Crystal record: Mg2CdHg3O6 (C2/m)

Mg2CdHg3O6 was built from MgHgO2 (R-3m; itself a constructed crystal) by replacing 33.3% of the Mg by Ca in an ordered pattern, then replacing Ca by Cd.

Our DFT code relaxed the cell in PBEsol, with our DFT code's soft PAW datasets, plane waves to 420 eV, Gaussian smearing of 0.1 eV. That geometry also served for G0W0@PBE (VASP). A copy was also relaxed with the machine-learned potential MACE-MPA-0 and r2SCAN (our DFT code).

Computing times, on virtual CPUs of a shared AMD EPYC server
Method | k-points | One run
PBEsol (our DFT code) | 7×7×5 | 70 s on 1 CPU
r2SCAN (our DFT code) | 7×7×5 | 52 s on 1 CPU
HSE06 (our DFT code) | 7×7×5 | 65 s on 8 CPUs
G0W0@PBE (VASP) | 3×3×2 | not given
evGW0@PBEsol (VASP) | 3×3×2 | not given
MACE-MPA-0 | n/a | under 1 s on 1 CPU
One run is the wall time to compute the 12-atom cell from scratch, at fixed geometry with those k-points, plus any analysis of its bands, orbitals and charges, which differs between methods.

The G0W0@PBE k-mesh misses a band edge, which was reached by a step of 0.12 eV along the PBEsol bands. Spin-orbit coupling is left out of the properties listed below, though the crystal holds Hg.

Property | Method and value
Band gap (eV) | PBEsol gives 1.39, G0W0@PBE gives 2.81, r2SCAN gives 1.83
Formation energy (eV/atom) | PBEsol gives −1.298, MACE-MPA-0 gives −1.360, r2SCAN gives −1.404
Volume per atom (Å³) | PBEsol gives 14.22, MACE-MPA-0 gives 15.02, r2SCAN gives 14.31
Bulk modulus (GPa) | MACE-MPA-0 gives 87, r2SCAN gives 101
Harmonic-mean electron mass (m_e) | PBEsol gives 0.420, r2SCAN gives 0.436
Harmonic-mean hole mass (m_e) | r2SCAN gives 1.63

In PBEsol the gap is indirect; the valence edge is mainly O p. The self-consistent evGW0@PBEsol in the program VASP gives a band gap of 3.01 eV.

At 0 K, PBEsol finds no imaginary vibration at the zone centre.

Monoclinic, C2/m (No. 12), with a = 5.704 Å, b = 9.885 Å, c = 6.343 Å, β = 107.4°
O 8j (0.379, 0.321, 0.175), 4i (0.418, 0, 0.175)
Cd 2a (0, 0, 0)
Mg 4g (0, 0.333, 0)
Hg 2d (0, 1/2, 1/2), 4h (0, 0.175, 1/2)

Mg has 6 O at 2.12 Å; Cd has 6 O at 2.30 to 2.31 Å.